Relaxed structures: F-43m ScPtSb(110) on Fm-3m Xe(110)

1 cell of ScPtSb(110) on 1 of Xe(110), with [1-10] along [1-10]; the film is strained by −3.4% and −3.4% in the plane and +2.9% along its normal. The learned potential PET-MAD placed the film on the substrate, for up to three pairs of terminations. DFT then relaxed up to 6 Å on each side of the interface, with the rest of the substrate held and the rest of the film rigid, and the same atoms of each slab alone.

The interface (10 Pt, 10 Sb, 10 Sc and 9 Xe atoms), relaxed in r2SCAN+rVV10:
39
Lattice="4.3282 0 0 0 6.1209 0 0 0 56" pbc="T T F"
Xe 4.308 0.002 7.229
Xe 2.14 3.061 9.486
Xe 4.302 6.117 11.696
Xe 2.164 3.061 13.918
Xe 0 0 16.082
Xe 2.164 3.061 18.247
Xe 0.013 0.017 20.414
Xe 2.212 3.106 22.675
Xe 0.062 0.074 24.625
Sb 4.308 3.093 27.632
Sc 4.309 6.034 27.894
Pt 2.145 1.466 28.016
Sc 2.145 2.889 30.115
Pt 4.309 4.465 30.149
Sb 2.145 5.984 30.135
Pt 2.146 1.368 32.43
Sb 4.309 2.944 32.423
Sc 4.31 5.944 32.429
Sc 2.145 2.872 34.726
Pt 4.311 4.426 34.726
Sb 2.146 6 34.727
Pt 2.147 1.366 37.033
Sb 4.311 2.939 37.033
Sc 4.309 5.932 37.033
Sc 2.145 2.872 39.339
Pt 4.311 4.426 39.339
Sb 2.146 6 39.34
Pt 2.147 1.366 41.645
Sb 4.311 2.939 41.646
Sc 4.309 5.932 41.646
Sc 2.145 2.872 43.952
Pt 4.311 4.426 43.952
Sb 2.146 6 43.952
Sb 4.31 2.924 46.245
Pt 2.145 1.371 46.253
Sc 4.311 5.948 46.258
Pt 4.311 4.532 48.387
Sc 2.146 2.951 48.488
Sb 2.145 6.118 48.768

The strained slab of F-43m ScPtSb(110) alone (10 Pt, 10 Sb and 10 Sc atoms), relaxed in r2SCAN+rVV10:
30
Lattice="4.3282 0 0 0 6.1209 0 0 0 34.56" pbc="T T F"
Sb 4.312 3.116 6.686
Sc 4.312 6.064 6.996
Pt 2.148 1.496 7.106
Sc 2.148 2.914 9.204
Pt 4.312 4.488 9.234
Sb 2.148 6.007 9.223
Pt 2.148 1.387 11.518
Sb 4.312 2.963 11.51
Sc 4.312 5.961 11.518
Sc 2.147 2.89 13.814
Pt 4.313 4.444 13.814
Sb 2.149 6.018 13.815
Pt 2.149 1.384 16.12
Sb 4.313 2.957 16.121
Sc 4.311 5.95 16.121
Sc 2.147 2.89 18.427
Pt 4.313 4.444 18.427
Sb 2.149 6.018 18.427
Pt 2.149 1.384 20.733
Sb 4.313 2.957 20.734
Sc 4.311 5.95 20.733
Sc 2.147 2.89 23.04
Pt 4.313 4.444 23.04
Sb 2.149 6.018 23.04
Pt 2.147 1.39 25.34
Sb 4.312 2.942 25.333
Sc 4.313 5.966 25.346
Pt 4.313 4.551 27.474
Sc 2.148 2.969 27.576
Sb 2.147 0.015 27.856
